Relaxed structures from a DFT study of a C vacancy near the interface of SiO2 on 4H-SiC(11-20)

They can include metastable forms and reference structures, such as a clean host or a free molecule. Learned potentials proposed many of the starting structures, and made any amorphous part.

A periodic cell (C159H8O114Si212, charge -2), relaxed in HSE06:
493
Lattice="10.6618 10.0772 0 -10.6618 10.0772 0 0.455 0.5969 26.1351" pbc="T T T"
C 8.117 12.176 0.541
C -4.227 9.504 0.647
C 6.435 9.501 0.616
Si -7.842 10.209 0.641
Si 2.81 10.206 0.649
C -7.819 12.133 0.599
C 2.836 12.133 0.609
C -2.539 12.172 0.568
Si 4.585 5.17 0.744
C -6.097 7.059 0.676
C 4.562 7.058 0.66
Si -4.302 7.606 0.694
Si 6.355 7.601 0.676
Si 8.134 10.268 0.728
Si 1.038 2.617 0.784
C 0.945 4.509 0.791
C -4.315 4.58 0.844
Si -0.727 5.338 0.815
C -0.601 7.203 0.766
C -9.563 9.488 0.76
C 1.092 9.498 0.808
Si -2.518 10.266 0.775
Si 1.033 12.678 0.822
Si -4.312 12.782 0.807
Si 6.341 12.788 0.79
C 0.945 14.578 0.817
C -4.313 14.653 0.849
Si 4.581 15.247 0.75
Si -0.725 15.4 0.826
C -0.597 17.273 0.754
Si 1.187 7.656 0.916
Si 1.189 17.72 0.911
Si 0.142 0.149 2.23
Si -1.628 2.714 2.152
C -3.377 7.092 2.244
C 7.287 7.085 2.229
C -6.971 9.6 2.211
C 3.701 9.595 2.192
C 9.036 9.636 2.232
Si -5.186 10.206 2.198
Si 5.465 10.204 2.166
Si -6.946 12.724 2.204
Si 3.705 12.721 2.213
Si -1.617 12.773 2.191
Si -1.602 17.825 2.248
C 0.13 2.031 2.265
C 3.697 4.527 2.254
C -1.624 4.602 2.286
Si 1.923 5.141 2.303
Si -3.399 5.211 2.333
Si -6.933 7.696 2.268
Si 3.729 7.693 2.258
Si -1.594 7.755 2.274
C -1.619 9.635 2.281
Si 0.164 10.21 2.342
C -5.183 12.093 2.285
C 0.137 12.1 2.312
C 5.474 12.094 2.267
C 3.696 14.61 2.261
C -1.621 14.672 2.301
Si 1.919 15.207 2.327
Si -3.395 15.278 2.337
C 2 7 2.376
C 1.995 17.085 2.391
C 6.391 9.599 3.713
C -7.861 12.116 3.747
C 8.143 12.146 3.72
Si 1.019 2.659 3.799
C 1.021 4.529 3.819
C -4.306 4.558 3.824
Si -0.74 5.201 3.825
Si 4.592 5.179 3.794
C -6.039 7.093 3.785
C -0.731 7.095 3.809
C 4.632 7.076 3.771
Si -4.27 7.723 3.787
Si 1.061 7.713 3.842
Si 6.392 7.716 3.769
C -9.626 9.592 3.77
C -4.274 9.604 3.756
C 1.081 9.568 3.847
Si -7.853 10.227 3.759
Si -2.46 10.24 3.847
Si 2.816 10.21 3.761
Si 8.144 10.255 3.756
C -2.501 12.138 3.762
C 2.814 12.113 3.758
Si -4.281 12.732 3.811
Si 6.361 12.746 3.789
C -4.298 14.626 3.831
Si -0.736 15.26 3.839
Si 4.588 15.271 3.795
C -0.736 17.171 3.796
Si 1.043 17.779 3.837
Si 1.02 12.693 3.873
C 1.028 14.606 3.85
C 0.13 2.041 5.326
Si -1.643 2.677 5.291
C 3.7 4.543 5.32
C -1.646 4.553 5.332
Si -3.416 5.199 5.345
Si 1.926 5.173 5.332
C 1.955 7.027 5.318
C -3.413 7.086 5.321
C 7.262 7.09 5.314
Si -6.959 7.716 5.316
Si -1.635 7.734 5.345
Si 3.702 7.716 5.296
C -6.971 9.604 5.299
C 3.764 9.598 5.25
C 9.019 9.613 5.301
Si -10.526 10.232 5.311
Si -5.188 10.229 5.3
Si 5.489 10.233 5.266
C -5.192 12.119 5.329
C 5.478 12.129 5.313
Si -6.965 12.742 5.298
Si -1.588 12.714 5.338
Si 3.701 12.768 5.298
C 3.699 14.659 5.321
Si -1.634 17.799 5.322
C -1.598 9.592 5.388
C 0.169 12.08 5.408
C -1.631 14.631 5.355
Si -3.403 15.265 5.35
Si 1.919 15.271 5.358
C 1.927 17.171 5.359
Si 0.439 10.025 5.842
Si 0.948 7.772 6.733
Si 2.732 10.306 6.69
Si 4.577 5.204 6.849
C 4.585 7.096 6.831
Si -4.306 7.725 6.848
Si 6.353 7.726 6.835
C -4.329 9.611 6.848
C 6.356 9.613 6.823
Si -7.866 10.24 6.838
Si 8.124 10.244 6.837
C -7.871 12.13 6.833
C 8.125 12.135 6.836
C 2.833 12.206 6.836
Si 1.015 2.679 6.859
C -4.311 4.569 6.872
C 1.013 4.556 6.861
Si -0.768 5.186 6.864
C -0.797 7.039 6.864
C -6.08 7.1 6.852
C -9.644 9.611 6.853
Si -2.535 10.227 6.856
C -2.54 12.132 6.863
Si -4.306 12.755 6.863
Si 1.026 12.775 6.887
Si 6.348 12.759 6.852
C -4.312 14.647 6.873
C 1.029 14.674 6.895
Si -0.748 15.284 6.873
Si 4.579 15.285 6.861
C -0.748 17.184 6.86
Si 1.028 17.801 6.875
C 1.876 7.147 8.333
Si 3.651 7.753 8.326
C 3.624 9.636 8.306
Si 0.033 10.317 8.266
Si 5.416 10.252 8.337
C 0.118 2.062 8.402
Si -1.658 2.684 8.383
C -1.654 4.56 8.399
C 3.67 4.585 8.379
Si -3.422 5.209 8.396
Si 1.892 5.239 8.369
C -3.429 7.1 8.39
C 7.24 7.111 8.375
Si -6.972 7.73 8.38
Si -1.654 7.735 8.379
C -6.991 9.617 8.383
C -1.727 9.617 8.425
C 9.007 9.62 8.378
Si -5.216 10.249 8.38
Si 10.782 10.249 8.386
C -5.218 12.146 8.397
C 5.456 12.145 8.39
C 0.098 12.216 8.445
Si -6.993 12.772 8.368
Si -1.662 12.786 8.398
Si 3.685 12.783 8.366
C -1.658 14.676 8.4
C 3.691 14.672 8.403
Si -3.427 15.296 8.393
Si 1.915 15.298 8.414
C 1.916 17.193 8.41
Si -1.647 17.809 8.383
Si 2.748 10.261 9.849
Si 1.001 2.704 9.935
C -4.313 4.581 9.936
C 1.016 4.592 9.923
Si -0.759 5.219 9.91
Si 4.562 5.223 9.905
C -6.082 7.109 9.909
C -0.757 7.111 9.913
C 4.561 7.117 9.866
Si -4.311 7.739 9.913
Si 6.338 7.739 9.89
Si 1.005 7.764 9.87
C -9.663 9.63 9.932
C -4.354 9.627 9.935
C 0.974 9.65 9.853
C 6.316 9.626 9.89
Si -7.887 10.253 9.913
Si -2.578 10.255 9.925
Si 8.098 10.251 9.901
C -7.89 12.145 9.898
C 8.106 12.142 9.921
C -2.568 12.155 9.933
C 2.77 12.156 9.889
Si -4.336 12.776 9.934
Si 6.332 12.769 9.926
C -4.324 14.667 9.93
Si -0.755 15.298 9.92
Si 4.577 15.295 9.928
C -0.749 17.193 9.92
Si 1.022 17.817 9.932
Si 0.993 12.793 9.952
C 1.023 14.681 9.956
Si -1.675 2.702 11.449
C -1.642 4.588 11.448
C 3.676 4.579 11.446
Si 1.91 5.233 11.449
C -3.395 7.115 11.441
C 1.905 7.126 11.42
C 7.261 7.118 11.424
Si -6.972 7.728 11.427
Si 3.678 7.733 11.389
Si -1.625 7.75 11.442
C 3.647 9.622 11.41
C 8.986 9.633 11.442
Si 0.098 10.275 11.416
Si 5.413 10.263 11.421
Si -7.013 12.774 11.423
Si 3.649 12.768 11.414
Si -1.629 17.824 11.445
C 0.095 2.094 11.502
Si -3.417 5.219 11.456
C -7.008 9.617 11.459
C -1.678 9.636 11.452
Si -5.247 10.265 11.453
Si 10.762 10.272 11.462
C -5.24 12.158 11.479
C 0.091 12.174 11.511
C 5.426 12.154 11.469
Si -1.677 12.78 11.455
C -1.645 14.671 11.453
C 3.683 14.652 11.462
Si -3.423 15.298 11.451
Si 1.919 15.305 11.477
C 1.918 17.198 11.465
C -6.025 7.05 12.899
C 4.63 7.053 12.868
Si -4.292 7.755 12.944
Si 6.363 7.755 12.926
Si 2.743 10.246 12.946
C -7.948 12.128 12.904
C 2.716 12.126 12.898
Si 0.998 2.741 13.046
C -4.298 4.582 13.013
C 1.065 4.639 13.03
Si -0.727 5.247 12.952
Si 4.579 5.177 12.981
C -0.723 7.127 12.989
Si 1.056 7.762 12.972
C -4.376 9.645 12.985
C 0.978 9.636 12.969
C 6.282 9.644 12.96
Si -7.919 10.248 12.982
Si -2.595 10.241 12.976
Si 8.061 10.24 12.966
C -2.598 12.139 12.993
C 8.066 12.137 12.985
Si -4.351 12.779 13.026
Si 0.998 12.813 13.049
Si 6.311 12.776 13.018
C -4.302 14.663 13.008
C 1.065 14.714 13.048
Si 4.584 15.249 12.997
Si -0.728 15.322 12.959
C -0.724 17.205 12.994
Si 1.057 17.837 13.004
C 0.976 19.713 13.003
Si -1.703 2.747 14.427
Si -6.817 7.701 14.39
Si 3.842 7.701 14.361
C 3.695 9.541 14.448
Si -7.111 12.692 14.419
Si 3.55 12.685 14.414
Si -1.701 12.823 14.432
C -1.641 4.627 14.464
Si -3.393 5.317 14.484
C -3.414 7.178 14.495
C 2.06 7.226 14.502
C 7.24 7.179 14.481
Si -1.652 7.718 14.507
C -6.967 9.543 14.481
C -1.69 9.573 14.454
C 8.964 9.574 14.452
Si 0.02 10.232 14.473
Si 5.422 10.237 14.542
Si 10.674 10.233 14.496
C 5.338 12.133 14.545
C -1.645 14.704 14.469
Si -3.397 15.397 14.479
C 2.062 17.302 14.527
Si -1.662 17.795 14.508
C 0.042 2.056 14.58
C 3.708 4.518 14.572
Si 1.976 5.347 14.569
Si -5.235 10.239 14.566
C -5.325 12.137 14.554
C 0.045 12.132 14.579
C 3.708 14.588 14.583
Si 1.975 15.42 14.587
H -2.172 9.949 15.363
H 8.467 9.95 15.353
H -7.8 12.188 15.623
H 2.866 12.176 15.619
O -5.916 7.291 15.73
O 4.737 7.29 15.706
O -4.247 5.026 15.848
O 0.949 5.082 15.803
O -0.975 6.941 15.835
O -7.625 9.5 15.789
O -4.48 9.489 15.824
O 0.547 9.481 15.828
O 3.04 9.502 15.759
O 6.174 9.488 15.803
O -5.201 12.79 15.849
O 5.469 12.78 15.842
O -4.251 15.111 15.844
O 0.942 15.162 15.817
O -0.988 17.019 15.838
O 0.538 19.556 15.849
Si -0.657 5.335 15.889
Si 6.271 7.845 15.944
Si 1.771 8.429 15.924
Si -0.665 15.412 15.895
Si 1.766 18.506 15.947
O 0.322 2.454 15.968
Si -4.38 7.844 15.96
O -2.212 12.436 15.963
O 8.444 12.44 15.956
O 0.328 12.528 15.967
Si -5.69 14.375 15.968
Si 4.977 14.363 15.972
Si -0.984 2.835 16.922
Si -0.975 12.909 16.925
O -1.063 4.452 17.199
O -1.068 14.526 17.203
O 1.661 7.65 17.327
O 1.657 17.719 17.345
O 4.353 4.602 17.417
O -3.735 7.522 17.422
O 6.909 7.527 17.41
O 4.359 14.668 17.421
O -0.98 2.107 18.329
O -0.952 12.185 18.335
Si 1.721 7.807 18.927
Si -3.506 8.131 18.915
Si 7.142 8.134 18.904
Si 1.718 17.885 18.944
O -2.065 8.88 18.991
O 8.589 8.874 18.98
Si -6.117 14.356 18.977
Si 4.545 14.353 18.983
O 3.294 8.049 19.219
O -7.37 8.052 19.233
O -4.815 9.055 19.166
O 5.841 9.069 19.156
O 0.614 8.917 19.346
O -6.666 12.893 19.295
O 4.007 12.886 19.299
O 0.61 18.999 19.346
O -4.558 14.4 19.364
O 6.104 14.41 19.375
O -6.948 10.443 19.625
O 3.693 10.439 19.632
O 1.393 6.479 19.805
O 1.39 16.564 19.829
Si -1.345 2.136 19.897
O 3.731 5.325 19.871
Si -6.265 9.031 19.87
Si 4.391 9.033 19.863
Si -1.329 12.217 19.899
O 3.721 15.396 19.871
Si -0.833 9.222 20.009
Si -0.842 19.296 19.999
O -3.463 7.078 20.132
O 7.174 7.08 20.12
O -2.88 12.56 20.124
O 7.77 12.559 20.141
O 1.726 1.999 20.277
Si -7.347 11.828 20.265
Si 3.308 11.83 20.269
O 1.722 12.091 20.283
O -0.972 10.759 20.439
O 9.675 10.755 20.433
Si -3.784 13.781 20.644
O -0.484 3.21 20.732
O -0.484 13.293 20.748
Si 6.872 13.787 20.657
Si 2.457 5.718 20.772
Si 2.458 15.795 20.786
Si 0.996 2.993 21.319
O -2.925 4.881 21.332
Si 0.996 13.075 21.338
O -2.932 14.962 21.319
O 1.74 4.421 21.389
O -0.92 8.447 21.413
O -6.081 8.665 21.429
O 4.579 8.66 21.42
O 1.74 14.503 21.411
O -0.929 18.513 21.398
Si -3.478 6.37 21.585
Si -3.498 16.446 21.573
O -6.906 11.854 21.813
O 3.746 11.86 21.817
O -4.824 13.302 21.756
O 5.822 13.323 21.766
O 3.011 6.625 21.996
O 3.027 16.698 22.006
O 5.649 6.377 22.149
O -4.996 6.387 22.155
Si -6.253 7.378 22.395
Si 4.397 7.377 22.388
O -2.534 7.022 22.716
Si -5.63 12.281 22.691
Si 5.02 12.291 22.694
O -2.557 17.103 22.704
O 1.024 2.322 22.796
Si -1.655 8.37 22.845
O 1.026 12.4 22.814
Si -1.666 18.441 22.828
O -4.73 11.008 23.035
O 5.929 11.016 23.01
O 8.007 9.59 23.145
O -2.66 9.582 23.167
O -6.26 7.877 23.922
O 4.388 7.88 23.912
O -0.518 8.288 23.995
Si -3.442 10.739 23.982
Si 7.216 10.745 23.952
O -2.552 12.093 23.979
O 8.104 12.102 23.96
O -6.11 12.987 24.045
O -0.527 18.345 23.977
O -0.602 3.764 24.081
O 4.542 12.981 24.055
O -0.604 13.837 24.093
Si 0.877 3.131 24.189
Si 0.876 13.208 24.209
O 2.246 4.009 24.363
O 2.242 14.091 24.374
O -3.048 4.551 24.467
O -3.045 14.616 24.478
Si -1.997 3.298 24.789
Si -1.991 13.365 24.81
Si 3.658 3.651 25.15
Si 3.649 13.726 25.163
Si -6.688 8.327 25.405
Si 3.959 8.335 25.396
O -4.159 10.465 25.431
O 6.501 10.457 25.399
Si -0.346 19.031 25.428
Si -2.879 5.776 25.547
O -3.201 7.394 25.494
O 7.465 7.384 25.485
Si -0.352 8.969 25.452
O -6.775 9.963 25.501
O 3.87 9.971 25.493
O 9.168 10.094 25.539
O 0.788 2.43 25.645
O 4.337 5.074 25.555
O 0.959 9.955 25.597
O -1.516 10.091 25.569
O 4.334 15.152 25.562
Si -2.877 15.842 25.552
O 0.982 20.003 25.553
O -1.271 5.628 25.713
O 2.47 7.736 25.714
O 0.78 12.519 25.669
O -1.269 15.696 25.724
O 2.487 17.796 25.725
H -4.626 12.95 25.77
H 6.031 12.957 25.751
H 1.923 5.511 26.058
H 1.929 15.57 26.082
